Relaxed structures from a DFT study of interstitial H near the interface of Al2O3 on Al0.25Ga0.75N(0001)

They can include metastable forms and reference structures, such as a clean host or a free molecule. Learned potentials proposed many of the starting structures, and made any amorphous part.

A periodic cell (Al142Ga112H9N150O158, charge -1), relaxed in HSE06:
571
Lattice="11.037 11.47 0 -11.92 11.47 0 -0.3357 -0.4538 23.5157" pbc="T T T"
N -8.431 12.356 0.008
N 3.044 12.357 0.018
N 5.131 14.65 0.044
N -6.347 14.651 0.037
N 2.526 4.001 0.115
N -0.533 4.796 0.111
N -3.639 5.495 0.071
N 0.797 10.093 0.066
N 8.277 13.869 0.15
N 2.085 15.469 0.122
N -0.972 16.265 0.12
N -4.08 16.965 0.071
N 0.356 21.56 0.056
N 0.352 1.683 0.192
N 4.707 6.293 0.203
N -4.561 8.593 0.187
N 6.914 8.594 0.184
N -0.089 13.154 0.207
N -3.2 13.869 0.158
N 4.267 17.76 0.206
N 1.731 7.085 0.281
N -1.442 7.845 0.328
N -7.533 9.328 0.25
N 3.942 9.331 0.255
N -2.368 10.922 0.33
N 9.107 10.922 0.322
N -5.387 11.635 0.316
N 6.087 11.634 0.317
N 1.291 18.55 0.278
N -1.883 19.313 0.321
Ga -1.007 3.007 0.748
Al -6.75 12.929 0.724
Al 4.727 12.93 0.73
Ga -9.741 13.65 0.717
Ga 1.737 13.65 0.729
Ga -4.577 15.19 0.692
Ga 6.904 15.188 0.691
Ga 1.216 5.256 0.801
Ga -1.91 5.999 0.811
Ga -4.944 6.764 0.784
Al 3.482 7.575 0.848
Ga -8.916 10.624 0.752
Ga 2.561 10.625 0.762
Ga -0.527 11.341 0.812
Ga -1.448 14.477 0.758
Ga -7.604 15.936 0.764
Ga 3.875 15.935 0.771
Ga 0.777 16.726 0.81
Ga -2.352 17.472 0.811
Ga -5.386 18.235 0.781
Al 3.041 19.043 0.846
Ga -0.09 19.822 0.848
Ga -0.969 22.81 0.799
Ga 0.351 8.354 0.856
Ga -2.816 9.093 0.902
Ga 8.662 9.091 0.893
Al -5.816 9.838 0.86
Al 5.66 9.837 0.863
Al -3.642 12.189 0.886
Al 7.835 12.19 0.877
N -0.97 2.971 2.696
N 4.313 4.492 2.719
N -4.961 6.798 2.737
N 6.516 6.798 2.734
N 3.392 7.561 2.734
N -5.82 9.892 2.743
N 5.652 9.891 2.747
N -8.931 10.668 2.707
N 2.544 10.67 2.722
N 10.939 11.37 2.736
N -6.752 12.865 2.664
N 4.721 12.865 2.673
N -9.771 13.642 2.686
N 1.705 13.641 2.703
N -1.412 14.442 2.71
N -4.53 15.196 2.689
N 6.951 15.195 2.689
N 3.869 15.96 2.729
N 2.951 19.027 2.729
N 1.23 5.306 2.751
N -1.871 6.012 2.765
N 0.387 8.309 2.795
N -2.759 9.09 2.818
N 8.716 9.084 2.805
N -0.537 11.372 2.754
N -3.685 12.153 2.763
N 7.788 12.157 2.752
N 0.792 16.774 2.761
N -2.314 17.484 2.764
N -0.054 19.775 2.784
Ga 0.36 1.698 3.343
Ga 2.545 3.98 3.332
Ga -7.614 9.364 3.336
Ga 3.861 9.366 3.349
Al -5.427 11.655 3.342
Al 6.054 11.654 3.337
Al -8.482 12.402 3.327
Al 2.994 12.402 3.339
Ga -6.29 14.661 3.324
Ga 5.193 14.664 3.323
Ga 2.102 15.448 3.349
Ga -0.533 4.741 3.385
Ga -3.651 5.502 3.361
Ga 4.747 6.282 3.352
Al 1.675 7.044 3.375
Ga -1.416 7.804 3.386
Ga -4.532 8.579 3.408
Ga 6.946 8.578 3.403
Ga 0.802 10.117 3.401
Ga -2.323 10.89 3.397
Ga 9.149 10.887 3.376
Ga -0.084 13.17 3.358
Ga -3.193 13.947 3.358
Ga 8.292 13.945 3.357
Ga -0.977 16.219 3.385
Ga -4.095 16.973 3.36
Ga 4.306 17.754 3.354
Al 1.234 18.518 3.378
Ga -1.855 19.279 3.385
Ga 0.362 21.586 3.386
N -5.406 11.65 5.242
N 6.07 11.649 5.237
N -8.517 12.367 5.231
N 0.313 1.719 5.286
N -2.691 2.472 5.315
N 2.546 3.991 5.272
N -0.551 4.697 5.344
N -3.667 5.54 5.313
N -6.684 6.311 5.31
N 4.791 6.316 5.307
N 1.661 7.038 5.272
N -1.445 7.834 5.336
N -7.632 9.377 5.275
N 3.833 9.388 5.298
N -10.656 10.128 5.318
N 0.82 10.129 5.345
N -2.311 10.838 5.348
N 9.145 10.83 5.313
N 2.956 12.369 5.256
N -0.134 13.194 5.314
N -3.142 13.946 5.315
N -6.282 14.679 5.281
N 5.203 14.683 5.281
N 2.1 15.449 5.301
N -0.995 16.178 5.342
N -4.112 17.013 5.313
N 1.219 18.511 5.276
N -1.885 19.311 5.333
N -4.49 8.559 5.356
N 6.979 8.559 5.351
Ga -0.113 -0.087 5.923
Ga 2.098 2.202 5.922
Ga -4.058 3.727 5.922
Ga 4.315 4.505 5.89
Ga 1.223 5.25 5.95
Ga -1.871 6.017 5.926
Al -4.948 6.802 5.911
Al 6.525 6.804 5.909
Ga -8.051 7.584 5.915
Ga 3.425 7.581 5.915
Ga 0.345 8.326 5.938
Al -2.746 9.082 5.932
Al 8.726 9.084 5.925
Ga -5.851 9.867 5.913
Ga 5.627 9.868 5.912
Al -8.923 10.626 5.902
Al 2.546 10.633 5.924
Ga -3.645 12.15 5.928
Ga 7.839 12.147 5.921
Ga -6.764 12.893 5.922
Ga 4.73 12.899 5.9
Ga 1.65 13.666 5.946
Al -1.422 14.431 5.948
Ga -4.514 15.202 5.921
Ga 3.879 15.976 5.893
Ga -2.317 17.502 5.924
Al -0.96 2.939 5.97
Ga -0.537 11.391 5.963
Ga 0.779 16.732 5.954
Ga -0.093 19.816 5.957
N -0.156 -0.081 7.832
N 4.279 4.509 7.83
N -4.94 6.801 7.799
N 6.53 6.806 7.796
N -2.72 9.095 7.828
N 8.733 9.084 7.82
N -8.865 10.565 7.766
N 2.563 10.61 7.825
N 3.832 15.961 7.833
N 2.081 2.302 7.852
N -0.947 2.87 7.877
N -4.031 3.694 7.873
N 1.251 5.243 7.925
N -1.852 6.001 7.867
N -8.039 7.611 7.867
N 3.431 7.626 7.869
N 0.348 8.321 7.887
N -5.88 9.87 7.86
N 5.579 9.876 7.86
N -0.501 11.423 7.92
N -3.64 12.176 7.886
N 7.819 12.178 7.879
N -6.789 12.907 7.868
N 4.71 12.918 7.852
N 1.613 13.702 7.924
N -1.424 14.379 7.858
N -4.488 15.17 7.872
N 0.81 16.704 7.929
N -2.301 17.487 7.864
N -0.087 19.82 7.9
Ga -6.718 6.295 8.414
Ga 4.759 6.3 8.414
Ga -4.513 8.616 8.437
Ga 6.955 8.614 8.436
Ga -6.308 14.69 8.441
Ga 5.193 14.704 8.438
Al -2.703 2.438 8.461
Al 2.576 3.985 8.465
Ga -0.562 4.685 8.502
Ga -3.63 5.517 8.467
Ga 1.677 7.056 8.508
Ga -1.418 7.785 8.503
Al -7.616 9.374 8.456
Al 3.854 9.379 8.467
Ga 0.806 10.098 8.535
Ga -2.289 10.887 8.496
Ga 9.168 10.878 8.479
Ga -5.439 11.668 8.501
Ga 6.051 11.664 8.499
Ga -8.633 12.363 8.546
Ga 2.95 12.395 8.508
Al -0.115 13.164 8.541
Al -3.176 13.921 8.458
Al 2.13 15.446 8.478
Ga -1.012 16.195 8.503
Ga -4.079 16.994 8.464
Ga 1.23 18.548 8.507
Ga -1.849 19.28 8.501
Al 0.44 1.572 8.585
Ga -10.654 10.213 8.561
H -10.289 11.891 9.207
N -2.708 2.473 10.349
N -6.707 6.279 10.336
N 4.77 6.281 10.336
N -3.139 13.946 10.342
N 2.652 3.979 10.388
N -3.668 5.538 10.418
N -4.537 8.698 10.373
N 6.938 8.699 10.373
N -7.622 9.417 10.362
N 3.853 9.414 10.367
N -2.256 10.884 10.445
N 9.219 10.884 10.437
N -6.306 14.748 10.382
N 5.161 14.741 10.377
N 2.212 15.449 10.391
N -4.108 17.011 10.414
N -0.607 4.708 10.479
N 1.694 7.027 10.486
N -1.416 7.763 10.452
N 0.853 10.045 10.502
N -5.438 11.676 10.468
N 6.018 11.675 10.463
N -8.494 12.375 10.545
N 2.927 12.362 10.479
N -0.136 13.154 10.495
N -1.043 16.17 10.476
N 1.255 18.49 10.485
N -1.861 19.225 10.453
N 0.278 1.711 10.569
N -10.632 10.006 10.554
Ga -4.074 3.716 10.916
Ga 1.233 5.192 10.89
Ga -4.511 15.193 10.915
Ga 0.794 16.67 10.89
Al 4.382 4.56 10.983
Ga -4.974 6.868 10.956
Ga 6.505 6.869 10.956
Ga -7.984 7.603 10.964
Ga 3.496 7.596 10.972
Ga -2.73 9.109 10.994
Ga 8.755 9.111 10.992
Al -5.885 9.912 10.982
Al 5.596 9.908 10.984
Ga -6.766 12.991 11.047
Ga 4.685 12.984 11.023
Al -1.461 14.406 11.039
Al 3.942 16.033 10.984
Ga 2.09 2.214 11.071
Al -1.032 2.947 11.057
Ga 0.341 8.255 11.142
Al -8.928 10.609 11.12
Al 2.556 10.602 11.109
Ga -3.628 12.161 11.051
Ga 7.848 12.155 11.051
Ga 1.646 13.701 11.061
Ga -1.939 6.013 11.167
Ga -11.965 11.293 11.187
Ga -0.497 11.288 11.179
Ga -2.382 17.484 11.165
Ga -0.102 19.715 11.153
H -3.571 12.206 12.591
H 7.867 12.177 12.593
O 1.143 4.988 12.726
O 6.606 7.347 12.724
O -4.875 7.351 12.723
O -6.145 9.907 12.727
O 5.334 9.902 12.726
O 0.71 16.455 12.724
O -7.598 7.48 12.771
O 3.878 7.477 12.777
O -2.405 8.966 12.82
O 4.302 13.491 12.846
O 6.894 14.847 12.755
O -4.572 14.853 12.755
O -7.182 16.236 12.752
O 4.29 16.229 12.754
O -2.846 20.433 12.822
O -1.083 2.998 12.889
O -8.887 10.784 12.928
O 2.596 10.791 12.908
O -7.147 13.502 12.877
O -1.508 14.447 12.869
O 1.899 2.436 13.008
O -2.474 6.121 13.008
O 0.236 7.88 13.049
O -0.235 10.731 12.989
O 1.442 13.893 12.99
O -2.914 17.584 13.007
O -0.691 22.208 13.012
O -0.211 19.338 13.065
Al -3.317 7.655 13.553
Al -6.214 14.871 13.633
Al 5.253 14.854 13.626
Al -3.755 19.121 13.553
Al 0.525 3.541 13.66
Al -6.154 8.294 13.688
Al 5.326 8.288 13.691
Al -3.155 14.323 13.748
Al 0.078 15.021 13.663
Al -2.724 2.86 13.76
Al 3.991 6.036 13.802
Al 0.832 6.373 13.784
Al -7.308 10.733 13.836
Al 4.171 10.729 13.83
Al 3.552 17.513 13.795
Al 0.393 17.837 13.789
Al -0.899 9.2 13.938
Al -1.338 20.674 13.938
Al -8.57 13.638 13.991
Al 2.892 13.626 13.981
Al -10.332 11.156 14.193
Al 1.143 11.156 14.19
O -0.372 5.396 14.622
O -3.222 12.755 14.628
O 8.257 12.753 14.625
O -0.81 16.836 14.61
O 2.406 6.172 14.654
O 1.97 17.636 14.651
Al -2.151 5.716 14.795
O -4.509 8.564 14.753
O 6.97 8.56 14.754
O -6.362 11.857 14.825
O 5.107 11.868 14.814
Al -2.59 17.178 14.792
O -6.371 6.779 14.911
O 5.107 6.778 14.914
O -7.229 9.302 14.868
O 4.248 9.303 14.866
O -7.761 15.019 14.857
O 3.717 14.988 14.85
O -1.898 7.612 14.995
O -8.803 12.169 15.007
O 2.663 12.158 14.997
O -2.339 19.07 14.995
O 0.454 0.806 15.074
O -2.452 3.966 15.062
O 0.753 9.654 15.128
O -1.993 10.198 15.112
O 9.486 10.195 15.121
O 0.003 12.272 15.066
O -5.221 14.383 15.092
O 6.26 14.381 15.085
O -2.888 15.427 15.055
O 0.316 21.125 15.134
Al -1.748 11.919 15.262
Al 9.738 11.918 15.254
O 0.826 3.363 15.402
Al -4.868 12.556 15.436
Al 6.61 12.552 15.432
O 0.399 14.822 15.4
O -3.958 5.854 15.543
O -4.398 17.318 15.54
Al -3.462 9.541 15.835
Al 8.015 9.538 15.836
Al -4.968 7.243 16.004
Al 6.513 7.238 16.005
Al -3.974 4.141 16.188
Al -4.411 15.607 16.189
Al -0.127 4.747 16.331
Al -0.565 16.21 16.33
Al 2.353 6.343 16.425
O -4.192 11.011 16.407
O 7.274 11.005 16.401
Al -7.399 12.221 16.356
Al 4.077 12.219 16.352
Al 1.916 17.811 16.422
Al 0.55 1.936 16.559
Al -7.449 9.024 16.555
Al 4.028 9.024 16.554
Al 0.111 13.4 16.558
Al -7.558 15.332 16.598
Al 3.916 15.322 16.591
O -8.964 8.093 16.735
O 2.511 8.097 16.731
O -1.165 1.285 16.778
O -1.737 5.699 16.836
Al 0.989 9.111 16.775
O -1.604 12.751 16.785
O -2.174 17.162 16.83
Al 0.549 20.577 16.776
O 0.748 6.124 16.904
Al -1.841 7.478 16.913
O 0.306 17.596 16.884
Al -2.281 18.941 16.909
O -3.495 8.182 16.986
O -5.76 12.8 17.038
O 5.715 12.799 17.032
O -3.936 19.646 16.985
O -8.093 13.736 17.144
O 3.38 13.729 17.14
O -6.17 7.942 17.223
O 5.308 7.942 17.222
O -5.982 15.885 17.244
O 5.492 15.878 17.237
O 3.277 5.117 17.297
O -0.671 8.775 17.304
O -7.523 10.655 17.3
O 3.953 10.656 17.296
O 2.834 16.578 17.291
O -1.111 20.238 17.305
O -0.21 3.413 17.557
O -0.646 14.879 17.555
O -2.987 3.703 17.674
O -3.423 15.17 17.673
Al 6.726 11.749 17.923
Al -4.748 11.75 17.928
Al -1.866 2.384 17.951
O -10.412 12.802 18.004
O 1.068 12.796 18.001
Al -2.304 13.852 17.956
O -9.913 9.803 18.363
O 1.565 9.805 18.364
Al -2.401 5.245 18.563
O 8.047 12.57 18.644
Al -2.839 16.713 18.563
O -3.429 12.572 18.652
Al -8.652 13.707 18.82
Al 2.823 13.703 18.817
O -1.754 7.128 18.875
Al -6.414 7.582 18.945
Al 5.062 7.584 18.944
O -2.196 18.588 18.871
Al -1.203 9.202 18.982
Al -1.643 20.673 18.978
O -5.575 10.703 19.086
O 5.901 10.703 19.084
Al -10.401 11.385 19.1
Al 1.077 11.384 19.103
Al -6.031 16.017 19.063
Al 5.445 16.015 19.057
O 2.104 3.594 19.218
Al 2.924 5.223 19.245
O -2.796 10.018 19.224
O 8.681 10.016 19.217
Al -7.396 10.568 19.211
Al 4.081 10.569 19.211
O -0.635 10.919 19.188
O 1.662 15.06 19.218
Al 2.484 16.688 19.245
O -1.077 22.39 19.183
Al 0.273 3.363 19.336
O 4.647 5.922 19.31
O -7.739 8.729 19.264
O 3.738 8.732 19.263
Al -0.166 14.834 19.338
O 4.205 17.39 19.305
O 1.685 6.566 19.37
O 1.243 18.032 19.363
O -0.928 2.062 19.483
O -0.84 4.845 19.504
Al 1.942 8.369 19.531
O -8.523 11.994 19.469
O 2.954 11.994 19.471
O -1.364 13.531 19.486
O -7.135 14.666 19.538
O 4.34 14.665 19.535
O -1.277 16.312 19.498
Al 1.501 19.835 19.526
O -3.954 5.121 19.579
Al -2.075 11.859 19.569
Al 9.401 11.86 19.563
O -4.39 16.587 19.581
Al -0.184 6.576 19.695
Al -4.373 9.602 19.728
Al 7.104 9.601 19.723
Al -0.626 18.042 19.693
O -4.992 8.014 19.812
O 6.486 8.013 19.809
O 0.119 8.431 19.961
O -0.323 19.896 19.957
O -10.339 11.122 21.015
O 1.139 11.124 21.021
O 0.54 3.528 21.217
O 3.04 5.038 21.174
O -7.499 10.527 21.186
O 3.978 10.53 21.191
O -5.211 13.475 21.226
O 6.264 13.473 21.223
O 0.1 14.999 21.221
O 2.6 16.505 21.176
O -9.434 8.587 21.344
O 2.044 8.591 21.349
O -2.637 11.996 21.295
O 8.837 11.995 21.287
O -8.523 13.67 21.424
O 2.957 13.67 21.43
Al -6.701 14.326 21.425
Al 4.776 14.325 21.424
O 5.344 16.148 21.425
O -6.133 16.151 21.423
O -2.553 3.766 21.476
Al -3.896 5.043 21.52
O -0.67 6.288 21.459
O -4.251 9.672 21.498
O 7.225 9.673 21.494
Al -8.742 11.842 21.545
O -2.99 15.235 21.482
Al -4.336 16.513 21.521
O -1.113 17.754 21.457
O -3.469 6.84 21.609
O -6.663 7.555 21.6
O 4.813 7.559 21.599
O -1.463 9.195 21.626
Al 0.469 9.518 21.631
Al 2.736 11.843 21.551
O -3.913 18.311 21.607
O -1.907 20.664 21.617
Al 0.029 20.986 21.626
Al 2.233 3.555 21.747
Al -0.895 4.466 21.71
Al -1.333 15.934 21.719
Al -4.862 7.989 21.759
Al 6.614 7.991 21.757
Al -3.596 13.508 21.779
Al 7.88 13.507 21.772
Al 1.793 15.024 21.754
Al 4.461 5.813 21.851
Al -7.813 8.921 21.901
Al 3.664 8.924 21.906
Al 4.02 17.28 21.855
Al -1.858 7.457 22.018
Al -2.74 10.392 22.027
Al 8.737 10.392 22.02
Al -2.301 18.927 22.012
H 0.009 1.21 22.689
H -0.432 12.678 22.704
H 1.365 6.657 22.778
H -5.691 11.161 22.808
H 5.776 11.16 22.809
H 0.925 18.117 22.775
